Relaxed point defects in CaAl2O4 (P21/c)

Each is one defect in a periodic cell, named by the atoms that it adds and removes. Nearby atoms may have rearranged, and its site needn't be the most stable one. Unless it was free, the lattice is the bulk crystal's, which may come from another functional.

O in place of one Al atom (Al31Ca16O65, charge +2, atomic moments summing to 2.5 μB), loosely relaxed in r2SCAN+rVV10:
112
Lattice="7.8878 -8.5753 -0.131 -7.8878 -8.5753 0.131 -7.1698 0 -10.0986" pbc="T T T"
O -4.928 -12.218 -9.718
O -13.615 -9.692 -9.672
O -5.672 -9.191 -9.741
O -3.37 -7.548 -9.692
O -4.978 -3.592 -9.729
O -5.789 -15.035 -9.469
O -5.868 -6.348 -9.429
O -11.372 -6.76 -9.165
Al -1.697 -7.783 -9.07
O -12.657 -7.42 -9.122
Al -5.014 -7.763 -8.955
Al -9.751 -7.811 -8.947
Al -9.088 -13.375 -8.795
Al -9.036 -4.863 -8.78
Al -5.714 -13.372 -8.69
Ca -7.419 -10.499 -8.722
Al -5.773 -4.772 -8.691
Ca -7.539 -2.009 -8.612
O -7.396 -12.977 -8.484
Ca -3.632 -10.589 -8.524
Ca -11.574 -10.503 -8.349
O -7.422 -4.315 -8.346
O -2.069 -12.209 -8.062
O -1.626 -9.225 -8.087
O -1.446 -6.357 -8.102
O -9.526 -9.236 -7.96
O -9.214 -6.426 -7.978
O -9.929 -12.138 -7.906
O -4.551 -8.163 -7.312
O -5.126 -13.583 -7.058
O -5.667 -10.743 -7.131
O -5.085 -4.995 -7.074
O -5.736 -2.193 -7.094
O -12.202 -8.374 -7.016
O 0.675 -8.353 -6.865
O -7.221 -8.407 -6.732
Ca -3.222 -14.976 -6.588
Al 2.178 -9.164 -6.491
Al -0.916 -9.024 -6.473
Ca -3.246 -6.438 -6.462
Ca 0.423 -6.058 -6.459
Al -5.678 -9.134 -6.365
Al -8.816 -9.039 -6.358
Al -1.821 -11.928 -6.34
Ca -7.459 -6.11 -6.327
Al -1.849 -3.327 -6.308
Al -5.056 -12.067 -6.149
Al -5.074 -3.501 -6.14
O -0.707 -10.659 -5.887
O -3.435 -11.468 -5.836
O -3.465 -2.886 -5.796
O -8.626 -10.646 -5.685
O -1.316 -13.421 -5.55
O -1.353 -4.844 -5.535
O -1.784 -7.942 -5.422
O -9.644 -7.902 -5.325
O 2.402 -9.275 -4.758
O -5.821 -12.309 -4.594
O -5.432 -9.248 -4.635
O -5.827 -3.758 -4.575
O -3.719 -14.23 -4.414
O 1.446 -6.499 -4.42
O -3.718 -5.694 -4.346
O -6.446 -6.512 -4.229
Al -2.102 -13.689 -3.999
Al -2.108 -5.104 -3.965
Al -5.314 -13.823 -3.824
Ca 0.308 -11.075 -3.816
Al -5.316 -5.256 -3.794
Ca -7.555 -11.069 -3.656
Ca -3.886 -10.752 -3.673
Al -1.539 -8.056 -3.694
Al 1.592 -8.101 -3.738
Al -9.414 -8.062 -3.605
Al -6.257 -8.124 -3.574
Ca -3.945 -2.18 -3.64
O 0.014 -8.79 -3.368
O -7.856 -8.769 -3.204
O -1.996 -12.182 -3.076
O -1.557 -15.026 -2.994
O -1.536 -6.439 -2.974
O -2.051 -3.599 -3.048
O 5.238 -9.035 -2.92
O -2.684 -9.012 -2.747
O 2.867 -4.949 -2.248
O 2.121 -10.785 -2.13
O 2.285 -7.898 -2.121
O -5.015 -4.939 -2.092
O -5.573 -10.748 -2.007
O -5.614 -7.886 -1.925
O 0.325 -4.199 -1.794
O 0.287 -12.904 -1.673
Ca 4.338 -6.571 -1.7
Ca -3.528 -6.547 -1.52
Ca 0.164 -15.269 -1.443
Al -1.367 -12.36 -1.422
Al -1.341 -3.772 -1.433
Al 1.971 -3.737 -1.37
Al 1.924 -12.359 -1.338
Al 5.688 -9.401 -1.268
Ca 0.114 -6.609 -1.308
Al 2.363 -9.355 -1.162
Al -2.253 -9.376 -1.081
Al -5.375 -9.337 -0.978
O -1.318 -10.774 -0.685
O -1.353 -2.231 -0.637
O 4.04 -9.587 -0.528
O 6.339 -7.963 -0.488
O -2.2 -13.535 -0.416
O -2.042 -5.015 -0.419
O -1.641 -7.887 -0.344
O -3.796 -9.303 -0.2

Ca in place of one O atom (Al32Ca17O63, charge +2), loosely relaxed in r2SCAN+rVV10:
112
Lattice="7.8878 -8.5753 -0.131 -7.8878 -8.5753 0.131 -7.1698 0 -10.0986" pbc="T T T"
O -5.209 -12.118 -9.742
O -5.567 -9.114 -9.712
Ca -11.372 -4.964 -9.731
O -5.015 -3.622 -9.716
O -13.37 -9.106 -9.617
O -3.392 -7.269 -9.555
O -5.703 -14.823 -9.504
O -6.067 -6.343 -9.272
Al -1.777 -7.735 -9.057
Al -9.787 -7.742 -8.989
Al -12.633 -7.663 -8.885
Al -4.971 -7.642 -8.917
Ca -7.358 -10.376 -8.773
Ca -7.212 -1.775 -8.75
Al -9.175 -13.377 -8.716
Al -6.012 -13.304 -8.668
Al -8.862 -4.794 -8.667
Al -5.778 -4.747 -8.618
Ca -11.49 -10.619 -8.543
Ca -3.67 -10.394 -8.481
O -7.585 -12.747 -8.33
O -7.37 -4.118 -8.187
O -2.245 -12.344 -8.082
O -1.663 -9.226 -8.123
O -9.534 -9.219 -8.027
O -9.229 -6.376 -7.989
O -1.307 -6.383 -8.049
O -2.293 -3.722 -7.924
O -4.561 -8.119 -7.258
O -5.106 -13.492 -7.173
O -12.42 -8.049 -7.18
O -5.688 -10.689 -7.137
O -5.484 -2.134 -7.114
O -5.095 -4.981 -6.993
O 0.708 -8.498 -6.933
O -7.253 -8.37 -6.691
Ca -3.21 -14.99 -6.453
Al -0.899 -9.085 -6.541
Al 2.307 -9.098 -6.51
Ca -3.216 -6.388 -6.453
Al -5.704 -9.101 -6.355
Al -8.856 -9.033 -6.391
Al -1.903 -11.951 -6.35
Ca 0.343 -6.206 -6.347
Al -1.879 -3.365 -6.252
Al -5.094 -12.035 -6.171
Ca -7.403 -6.09 -6.241
Al -5.017 -3.471 -6.069
O -0.77 -10.702 -5.912
O -3.48 -11.439 -5.807
O -8.654 -10.652 -5.755
O -1.348 -13.424 -5.531
O -1.637 -7.882 -5.504
O -1.335 -4.867 -5.48
O -3.422 -3.011 -5.538
O -9.685 -7.942 -5.306
O 2.573 -9.219 -4.789
O -5.873 -12.327 -4.624
O -5.45 -9.262 -4.635
O -5.824 -3.753 -4.511
O -3.736 -14.199 -4.419
O 1.486 -6.537 -4.376
O -6.408 -6.475 -4.172
O -3.69 -5.765 -4.145
Al -2.129 -13.686 -3.961
Al -2.056 -5.106 -3.903
Al -5.324 -13.81 -3.817
Ca 0.216 -11.105 -3.844
Al -1.393 -8.078 -3.789
Ca -7.62 -11.031 -3.699
Al 1.71 -8.145 -3.717
Al -5.299 -5.22 -3.681
Ca -3.984 -10.796 -3.589
Al -9.443 -8.069 -3.578
Al -6.271 -8.12 -3.604
Ca -3.953 -2.186 -3.495
O 0.119 -8.833 -3.429
O -7.859 -8.724 -3.206
O -1.601 -15.033 -2.964
O -2.071 -12.175 -3.045
O -1.418 -6.488 -3.008
O -1.974 -3.623 -2.967
O 5.28 -9.086 -2.884
O -2.575 -9.025 -2.873
O 2.922 -4.894 -2.261
O 1.93 -10.743 -2.169
O 2.373 -7.945 -2.086
O -5.941 -10.823 -2.039
O -5.511 -7.983 -2.011
Ca -3.453 -6.922 -1.925
O -4.995 -4.893 -1.918
O 0.207 -13.012 -1.82
O 0.317 -4.479 -1.659
Ca 4.327 -6.567 -1.596
Al -1.391 -12.393 -1.418
Al 1.717 -12.288 -1.399
Al -1.251 -3.793 -1.367
Ca 0.124 -15.353 -1.347
Ca 0.174 -6.773 -1.275
Al 1.905 -3.819 -1.344
Al -2.215 -9.513 -1.191
Al 5.653 -9.514 -1.213
Al -5.44 -9.468 -1.063
Al 2.466 -9.421 -1.126
O -1.12 -10.786 -0.77
O -1.102 -2.203 -0.675
O 4.061 -9.995 -0.628
O -3.806 -9.934 -0.622
O 6.249 -8.009 -0.471
O -1.747 -7.98 -0.426
O -2.199 -13.51 -0.349
O -2.076 -4.927 -0.295

Ca in place of one O atom (Al32Ca17O63, charge +4), relaxed in r2SCAN+rVV10:
112
Lattice="7.8878 -8.5753 -0.131 -7.8878 -8.5753 0.131 -7.1698 0 -10.0986" pbc="T T T"
O -5.207 -12.21 -9.707
O -5.493 -9.196 -9.694
Ca -11.483 -5.152 -9.687
O -13.599 -9.161 -9.574
O -3.348 -7.271 -9.563
O -5.167 -3.596 -9.617
O -5.985 -6.404 -9.37
O -5.869 -14.914 -9.326
Al -9.66 -8.06 -9.112
Al -1.728 -7.717 -9.108
Al -4.917 -7.697 -8.945
Ca -7.31 -10.395 -8.805
Al -8.996 -4.963 -8.769
Ca -7.281 -2.133 -8.78
Al -9.197 -13.367 -8.736
Al -6.069 -13.301 -8.593
Al -5.789 -4.875 -8.591
Al -5.804 -16.463 -8.524
Ca -3.636 -10.42 -8.503
Ca -11.557 -10.578 -8.419
O -9.935 -6.477 -8.419
O -7.63 -12.693 -8.313
O -2.218 -12.361 -8.169
O -1.589 -9.228 -8.207
O -1.242 -6.385 -8.069
O -7.47 -4.492 -8.141
O -9.431 -9.327 -7.965
O -2.348 -3.729 -7.948
O 0.895 -8.419 -7.256
O -12.354 -8.243 -7.279
O -4.519 -8.147 -7.272
O -5.21 -13.536 -7.073
O -5.69 -10.691 -7.102
O -5.589 -2.241 -7.086
O -5.094 -5.053 -6.964
Al -0.775 -9.065 -6.681
O -7.224 -8.309 -6.654
Al 2.383 -9.23 -6.485
Ca -3.17 -6.431 -6.505
Ca -3.298 -15.084 -6.449
Al -1.846 -11.957 -6.445
Al -8.78 -9.065 -6.33
Al -5.677 -9.087 -6.343
Ca 0.324 -6.065 -6.276
Al -1.883 -3.326 -6.287
Al -5.068 -12.028 -6.141
O -0.642 -10.702 -6.074
Ca -7.317 -6.033 -6.123
Al -4.999 -3.542 -6.054
O -3.422 -11.441 -5.877
O -8.61 -10.682 -5.687
O -1.359 -13.448 -5.61
O -1.429 -7.883 -5.567
O -3.439 -2.897 -5.618
O -1.405 -4.855 -5.531
O -9.678 -7.956 -5.321
O 2.514 -9.222 -4.785
O -5.405 -9.205 -4.61
O -5.796 -12.27 -4.546
O -5.799 -3.776 -4.496
O -3.748 -14.212 -4.4
O 1.47 -6.513 -4.323
O -6.436 -6.451 -4.091
O -3.7 -5.766 -4.143
Al -2.127 -13.682 -4.02
Ca 0.247 -11.119 -3.87
Al -2.072 -5.084 -3.945
Al -5.312 -13.79 -3.755
Al -1.347 -8.06 -3.824
Ca -3.92 -10.752 -3.669
Al 1.701 -8.136 -3.691
Ca -7.59 -11.042 -3.635
Al -9.412 -8.066 -3.589
Al -6.251 -8.101 -3.557
Al -5.299 -5.223 -3.629
Ca -3.924 -2.164 -3.499
O 0.12 -8.855 -3.394
O -7.832 -8.75 -3.2
O -2.052 -12.163 -3.111
O -1.381 -6.456 -3.072
O -1.56 -15.011 -3.02
O -2.022 -3.604 -3.021
O 5.282 -9.052 -2.902
O -2.589 -8.945 -2.859
O 1.948 -10.748 -2.169
O 2.88 -4.933 -2.175
O 2.386 -7.948 -2.082
Ca -3.391 -6.826 -1.997
O -5.531 -7.837 -1.95
O -5.018 -4.925 -1.862
O 0.183 -12.925 -1.791
O -5.455 -10.707 -1.787
O 0.357 -4.246 -1.792
Ca 4.354 -6.597 -1.628
Ca 0.098 -15.273 -1.405
Al -1.459 -12.391 -1.449
Al 1.722 -12.272 -1.373
Ca 0.332 -6.639 -1.396
Al -1.29 -3.77 -1.43
Al 1.973 -3.733 -1.281
Al 5.675 -9.487 -1.233
Al -2.129 -9.356 -1.211
Al 2.501 -9.429 -1.133
Al -5.388 -9.208 -0.887
O -1.417 -10.815 -0.694
O 4.093 -9.995 -0.656
O -1.127 -2.21 -0.7
O 6.286 -7.972 -0.525
O -2.202 -13.544 -0.372
O -1.395 -7.975 -0.396
O -2.124 -4.962 -0.42
O -3.696 -8.947 -0.192

Ca in place of one O atom (Al32Ca17O63, charge -2), loosely relaxed in r2SCAN+rVV10:
112
Lattice="7.8878 -8.5753 -0.131 -7.8878 -8.5753 0.131 -7.1698 0 -10.0986" pbc="T T T"
O -3.192 -7.314 -10.063
O -5.078 -12.191 -9.768
O -5.13 -3.538 -9.779
O -13.375 -9.118 -9.545
O -5.919 -14.946 -9.43
O -6.02 -6.297 -9.353
O -11.146 -7.283 -9.284
Al -1.746 -7.746 -9.214
Al -5.75 -8.045 -8.983
Al -9.448 -7.769 -8.912
Ca -3.701 -10.559 -8.799
Al -12.768 -7.648 -8.765
Al -9.101 -13.407 -8.672
Al -5.826 -13.367 -8.714
Al -8.983 -4.8 -8.657
Al -5.795 -4.737 -8.688
Ca -7.266 -1.799 -8.686
Ca -11.544 -10.581 -8.5
Ca -7.719 -10.64 -8.251
O -7.464 -12.951 -8.23
O -1.819 -9.159 -8.153
O -7.405 -4.165 -8.195
O -1.442 -6.412 -8.079
O -2.221 -12.288 -8.021
O -9.601 -9.189 -7.862
O -9.073 -6.382 -7.868
O -9.967 -12.14 -7.819
O -4.796 -8.03 -7.385
O -4.657 -16.549 -7.182
O -4.932 -4.834 -7.154
O -5.072 -13.502 -7.118
O -5.707 -10.681 -7.081
O -5.54 -2.053 -7.109
O 0.589 -8.432 -7.01
Al -1.022 -9.005 -6.596
Ca -3.338 -6.523 -6.6
Ca -3.199 -14.928 -6.549
Al 2.151 -9.04 -6.449
Ca 0.402 -6.12 -6.398
Al -1.911 -11.911 -6.337
Al -5.715 -9.073 -6.327
O -7.303 -8.322 -6.292
Ca -7.308 -5.991 -6.283
Al -5.079 -12.024 -6.16
Al -8.914 -8.965 -6.235
Al -1.888 -3.327 -6.204
Al -4.965 -3.4 -6.129
O -0.785 -10.628 -6.013
O -8.616 -10.637 -5.763
O -3.473 -11.486 -5.699
O -3.419 -2.819 -5.574
O -1.278 -13.369 -5.521
O -1.731 -7.905 -5.444
O -1.288 -4.8 -5.444
O -9.857 -7.953 -5.197
O -5.956 -12.303 -4.664
O 2.187 -9.315 -4.738
O -5.917 -3.822 -4.734
O -5.219 -9.176 -4.643
O -3.735 -5.648 -4.519
O -3.707 -14.109 -4.408
O 1.527 -6.549 -4.409
O -6.354 -6.457 -4.226
Ca 0.442 -10.923 -4.106
Al -2.06 -13.688 -3.987
Al -5.35 -13.768 -3.871
Al -2.166 -5.148 -3.949
Al -5.259 -5.184 -3.837
Al -1.532 -8.123 -3.705
Ca -7.841 -10.957 -3.573
Al -6.095 -8.066 -3.625
Ca -4.056 -10.922 -3.526
Al -9.352 -8.089 -3.533
Al 1.793 -8.049 -3.441
O 0.051 -8.752 -3.267
O -7.695 -8.6 -3.267
Ca -4.031 -1.895 -3.316
O -1.551 -15.045 -2.962
O -2.022 -12.265 -2.956
O -1.7 -6.524 -2.957
O -2.586 -9.277 -2.895
O -2.154 -3.717 -2.927
O -2.027 -0.946 -2.851
O 3.464 -8.109 -2.692
O 1.847 -10.905 -2.303
O -4.965 -13.16 -2.249
O -6.101 -10.676 -2.052
O -4.961 -4.916 -2.132
O -5.439 -7.916 -1.958
O 0.249 -4.374 -1.86
Ca 4.395 -6.149 -1.778
O 0.282 -13.091 -1.58
Ca 0.246 -15.388 -1.372
Al -1.299 -12.419 -1.361
Al 1.884 -12.385 -1.405
Al -1.354 -3.85 -1.375
Al 1.791 -3.691 -1.407
Ca -3.573 -6.528 -1.335
Al -2.423 -9.587 -1.181
Al 5.87 -9.589 -1.238
Ca -0.076 -6.548 -1.194
Ca 0.52 -9.591 -1.091
Al -5.499 -9.406 -1.026
Al 3.05 -8.527 -0.935
O 4.223 -9.947 -0.807
O -1.295 -10.829 -0.607
O -3.95 -10.088 -0.6
O -1.056 -2.353 -0.56
O -1.848 -8.068 -0.528
O 6.546 -8.162 -0.427
O -2.154 -13.486 -0.285
O -2 -5.06 -0.288

Ca in place of one O atom (Al32Ca17O63, charge -4), loosely relaxed in r2SCAN+rVV10:
112
Lattice="7.8878 -8.5753 -0.131 -7.8878 -8.5753 0.131 -7.1698 0 -10.0986" pbc="T T T"
O -5.584 -9.055 -9.799
O -5.485 -12.032 -9.656
O -11.076 -7.86 -9.66
O -5.35 -3.553 -9.72
O -3.543 -7.055 -9.632
O -13.439 -9.025 -9.538
O -6.189 -6.35 -9.385
Al -2.122 -7.932 -9.172
Ca -7.291 -16.031 -8.986
Al -5.062 -7.597 -8.981
Al -5.68 -13.785 -8.908
Al -9.482 -7.909 -8.941
Ca -3.57 -11.024 -8.81
Ca -7.118 -10.58 -8.775
Al -9.288 -4.812 -8.803
Ca -7.213 -2.043 -8.798
Al -12.513 -7.562 -8.705
Al -6.033 -4.787 -8.667
Al -8.986 -13.436 -8.625
Ca -11.436 -10.658 -8.482
O -1.339 -6.596 -8.184
O -7.641 -4.23 -8.248
O -1.704 -9.314 -8.144
O -9.363 -9.378 -7.964
O -9.276 -6.46 -7.972
O -2.59 -4.113 -7.965
O -2.25 -12.435 -7.67
O -8.109 -12.289 -7.503
O -4.598 -7.871 -7.311
O -5.562 -2.193 -7.184
O -5.099 -13.301 -7.077
O -5.395 -10.548 -7.131
O 0.725 -8.567 -7.055
O -12.095 -8.372 -7.114
O -5.298 -5.008 -7.076
Ca -3.147 -6.196 -6.714
Ca -3.28 -14.8 -6.587
Al 2.331 -9.152 -6.578
Al -0.922 -9.029 -6.566
O -7.185 -8.4 -6.624
Al -1.679 -3.411 -6.47
Al -5.547 -8.983 -6.38
Ca -7.208 -14.143 -6.276
Al -8.79 -9.067 -6.315
Ca -7.568 -6.091 -6.323
Al -4.97 -3.516 -6.21
Al -4.984 -11.887 -6.09
Al -1.842 -11.884 -6.085
O -0.722 -10.592 -5.777
O -3.363 -2.949 -5.81
O -8.78 -10.588 -5.49
O -1.743 -7.932 -5.493
O -3.409 -11.499 -5.419
O -1.298 -4.837 -5.429
O -1.221 -13.353 -5.309
O -9.571 -7.814 -5.341
O 2.434 -9.225 -4.822
O -5.248 -9.195 -4.673
O -5.804 -3.67 -4.657
O -5.92 -12.26 -4.608
O -3.774 -5.622 -4.567
O 1.495 -6.428 -4.385
O -3.751 -14.248 -4.34
O -6.457 -6.499 -4.224
Al -2.193 -5.153 -3.972
Al -2.157 -13.685 -3.882
Al -5.322 -5.205 -3.935
Al -5.323 -13.719 -3.781
Al -1.523 -8.095 -3.765
Al 1.701 -8.037 -3.756
Ca 0.394 -10.977 -3.748
Ca -3.921 -2.224 -3.69
Al -9.365 -8.056 -3.619
Al -6.135 -8.147 -3.641
Ca -7.764 -11.067 -3.542
O 0.109 -8.643 -3.35
Ca -4.013 -10.802 -3.329
O -7.763 -8.687 -3.272
O -1.72 -6.522 -2.989
O -1.584 -15.057 -2.942
O -2.236 -12.282 -2.857
O -2.218 -3.717 -2.94
O -2.511 -0.609 -2.882
O -2.455 -9.245 -2.847
O 2.509 -7.891 -2.196
O -5.152 -4.923 -2.239
O -5.022 -13.296 -2.098
O 0.271 -12.726 -2.068
O 2.182 -10.754 -2.106
O -5.379 -7.931 -2.059
O -6.021 -10.624 -1.951
O 0.226 -4.284 -1.959
Ca 0.54 -14.975 -1.931
Ca 4.372 -6.34 -1.55
Al -1.308 -12.367 -1.366
Al -1.413 -3.85 -1.356
Al 1.758 -3.662 -1.371
Al 1.878 -12.366 -1.29
Al 5.679 -9.471 -1.306
Ca -0.029 -6.691 -1.338
Al 2.53 -9.315 -1.154
Ca -3.703 -6.274 -1.185
Al -2.191 -9.559 -1.137
Al -5.328 -9.3 -0.937
O -1.106 -2.188 -0.8
O -1.074 -10.804 -0.682
O -3.793 -10.184 -0.685
O 4.137 -9.592 -0.477
O 6.137 -7.96 -0.52
O -1.659 -5.31 -0.397
O -2.121 -13.439 -0.274
O -1.457 -8.169 -0.343

Ca in place of one O atom (Al32Ca17O63, charge +3, atomic moments summing to 0.4 μB), loosely relaxed in r2SCAN+rVV10:
112
Lattice="7.8878 -8.5753 -0.131 -7.8878 -8.5753 0.131 -7.1698 0 -10.0986" pbc="T T T"
O -5.149 -12.231 -9.723
O -5.5 -9.163 -9.701
O -5.132 -3.595 -9.662
O -13.609 -9.15 -9.586
Ca -11.426 -5.225 -9.622
O -3.349 -7.226 -9.542
O -5.977 -14.898 -9.312
O -6.007 -6.387 -9.338
Al -9.846 -7.919 -9.127
Al -1.727 -7.695 -9.106
Al -4.918 -7.674 -8.934
Ca -7.348 -10.313 -8.781
Ca -7.279 -2.081 -8.78
Al -9.171 -13.344 -8.723
Al -8.934 -4.887 -8.697
Al -6.063 -13.27 -8.613
Al -5.762 -4.839 -8.597
Al -5.767 -16.443 -8.544
Ca -3.624 -10.433 -8.526
Ca -11.534 -10.589 -8.45
O -7.614 -12.639 -8.308
O -1.594 -9.201 -8.196
O -9.643 -6.414 -8.159
O -2.179 -12.293 -8.118
O -1.222 -6.367 -8.068
O -7.406 -4.373 -8.121
O -9.535 -9.253 -8.011
O -2.339 -3.737 -7.923
O 0.897 -8.419 -7.26
O -4.523 -8.134 -7.265
O -12.36 -8.2 -7.246
O -5.157 -13.523 -7.116
O -5.654 -10.699 -7.138
O -5.566 -2.224 -7.089
O -5.061 -5.038 -6.979
Al -0.768 -9.034 -6.674
O -7.234 -8.366 -6.734
Al 2.38 -9.215 -6.481
Ca -3.166 -6.417 -6.503
Ca -3.267 -15.053 -6.439
Al -1.829 -11.916 -6.393
Al -5.681 -9.103 -6.365
Al -8.829 -9.035 -6.392
Ca 0.337 -6.052 -6.283
Al -1.886 -3.324 -6.266
Al -5.048 -12.028 -6.16
Ca -7.38 -6.083 -6.19
Al -5.001 -3.537 -6.054
O -0.637 -10.654 -6.032
O -3.417 -11.436 -5.829
O -8.635 -10.644 -5.725
O -1.313 -13.393 -5.555
O -1.418 -7.857 -5.556
O -3.44 -2.911 -5.591
O -1.372 -4.832 -5.491
O -9.649 -7.915 -5.328
O 2.499 -9.239 -4.775
O -5.825 -12.299 -4.596
O -5.436 -9.243 -4.634
O -5.799 -3.783 -4.496
O -3.723 -14.187 -4.401
O 1.505 -6.526 -4.365
O -6.426 -6.482 -4.153
O -3.698 -5.783 -4.189
Al -2.104 -13.665 -3.99
Al -2.082 -5.105 -3.921
Al -5.304 -13.793 -3.783
Ca 0.26 -11.107 -3.85
Al -1.363 -8.08 -3.811
Al 1.703 -8.13 -3.687
Al -5.294 -5.252 -3.661
Ca -7.59 -11.034 -3.65
Ca -3.958 -10.78 -3.634
Al -9.417 -8.059 -3.596
Al -6.263 -8.123 -3.582
Ca -3.934 -2.188 -3.487
O 0.126 -8.837 -3.375
O -7.848 -8.749 -3.215
O -2.04 -12.157 -3.067
O -1.408 -6.481 -3.051
O -1.562 -15.013 -3.002
O -2.048 -3.627 -2.988
O 5.278 -9.06 -2.923
O -2.58 -9.013 -2.88
O 1.966 -10.767 -2.158
O 2.897 -4.898 -2.215
O 2.39 -7.94 -2.079
O -5.553 -7.903 -1.973
Ca -3.435 -6.905 -1.957
O -5.71 -10.742 -1.918
O -4.992 -4.958 -1.897
O 0.228 -12.978 -1.792
O 0.314 -4.347 -1.76
Ca 4.352 -6.56 -1.612
Ca 0.129 -15.311 -1.397
Al -1.388 -12.389 -1.428
Al 1.769 -12.312 -1.379
Al -1.302 -3.782 -1.403
Ca 0.221 -6.704 -1.325
Al 1.914 -3.765 -1.317
Al 5.675 -9.479 -1.249
Al -2.172 -9.446 -1.199
Al 2.493 -9.426 -1.136
Al -5.441 -9.308 -0.935
O -1.228 -10.798 -0.731
O 4.094 -9.964 -0.654
O -1.115 -2.197 -0.721
O 6.265 -7.961 -0.534
O -2.193 -13.505 -0.356
O -1.576 -7.97 -0.431
O -3.754 -9.4 -0.326
O -2.101 -4.93 -0.334

Ca in place of one O atom (Al32Ca17O63, charge +1, atomic moments summing to 0.4 μB), loosely relaxed in r2SCAN+rVV10:
112
Lattice="7.8878 -8.5753 -0.131 -7.8878 -8.5753 0.131 -7.1698 0 -10.0986" pbc="T T T"
O -5.167 -12.156 -9.73
O -5.549 -9.118 -9.704
Ca -11.359 -5.104 -9.725
O -5.011 -3.605 -9.721
O -13.302 -9.066 -9.557
O -3.384 -7.259 -9.564
O -5.778 -14.849 -9.492
O -6.04 -6.324 -9.285
Al -1.777 -7.738 -9.058
Al -9.82 -7.692 -9.025
Al -4.959 -7.636 -8.923
Ca -7.362 -10.355 -8.78
Al -12.561 -7.587 -8.792
Ca -7.188 -1.734 -8.761
Al -9.171 -13.375 -8.72
Al -6.005 -13.318 -8.658
Al -8.843 -4.773 -8.662
Al -5.768 -4.729 -8.621
Ca -11.491 -10.583 -8.532
Ca -3.668 -10.464 -8.512
O -7.586 -12.732 -8.352
O -7.35 -4.077 -8.199
O -2.232 -12.351 -8.059
O -9.545 -9.195 -8.051
O -1.685 -9.233 -8.128
O -1.3 -6.385 -8.052
O -9.1 -6.383 -8.023
O -2.301 -3.725 -7.93
O -4.561 -8.099 -7.261
O -5.236 -13.501 -7.087
O -5.677 -10.683 -7.142
O -12.48 -8.06 -7.084
O -5.509 -2.142 -7.104
O -5.083 -4.978 -7.002
O 0.667 -8.511 -6.899
O -7.247 -8.382 -6.694
Ca -3.219 -14.969 -6.534
Al -0.941 -9.094 -6.535
Al 2.261 -9.125 -6.468
Ca -3.208 -6.38 -6.463
Al -5.691 -9.097 -6.36
Al -8.864 -9.023 -6.417
Ca 0.402 -6.186 -6.381
Al -1.915 -11.964 -6.332
Ca -7.412 -6.101 -6.275
Al -1.876 -3.358 -6.261
Al -5.127 -12.025 -6.143
Al -5.018 -3.475 -6.072
O -0.803 -10.7 -5.881
O -3.497 -11.469 -5.784
O -8.656 -10.641 -5.768
O -1.333 -13.429 -5.527
O -1.687 -7.902 -5.494
O -1.316 -4.855 -5.485
O -3.422 -2.993 -5.549
O -9.685 -7.93 -5.328
O 2.512 -9.272 -4.746
O -5.881 -12.308 -4.581
O -5.438 -9.268 -4.641
O -5.838 -3.756 -4.524
O -3.739 -14.207 -4.42
O 1.486 -6.534 -4.364
O -6.4 -6.49 -4.203
O -3.693 -5.725 -4.204
Al -2.128 -13.703 -3.971
Al -2.058 -5.102 -3.914
Al -5.32 -13.806 -3.81
Ca 0.22 -11.093 -3.832
Al -1.411 -8.081 -3.784
Ca -7.635 -11.038 -3.685
Al 1.696 -8.14 -3.698
Al -5.305 -5.225 -3.705
Ca -3.989 -10.811 -3.555
Al -9.453 -8.069 -3.602
Al -6.283 -8.132 -3.622
Ca -3.965 -2.21 -3.481
O 0.105 -8.815 -3.403
O -7.874 -8.74 -3.251
O -1.593 -15.044 -2.967
O -2.057 -12.197 -3.047
O -1.438 -6.485 -3.016
O -1.975 -3.618 -2.973
O -2.568 -9.054 -2.871
O 5.269 -9.084 -2.901
O -4.945 -13.439 -2.129
O 1.924 -10.754 -2.149
O 2.375 -7.942 -2.076
O -5.952 -10.782 -2.014
O -5.55 -7.986 -2.026
Ca -3.489 -6.962 -1.972
O -4.99 -4.893 -1.959
O 0.225 -13.033 -1.803
O 0.33 -4.45 -1.701
Ca 4.333 -6.562 -1.605
Al -1.377 -12.412 -1.421
Al 1.739 -12.309 -1.383
Al -1.24 -3.774 -1.374
Al 1.913 -3.791 -1.35
Ca 0.156 -15.378 -1.334
Ca 0.127 -6.753 -1.254
Al -2.194 -9.526 -1.185
Al 5.654 -9.505 -1.23
Al 2.466 -9.423 -1.124
Al -5.423 -9.429 -1.026
O -1.105 -10.81 -0.771
O -1.082 -2.177 -0.698
O -3.792 -9.963 -0.643
O 4.067 -9.996 -0.645
O 6.251 -8.012 -0.471
O -2.2 -13.519 -0.352
O -1.687 -8.018 -0.421
O -2.031 -4.891 -0.286
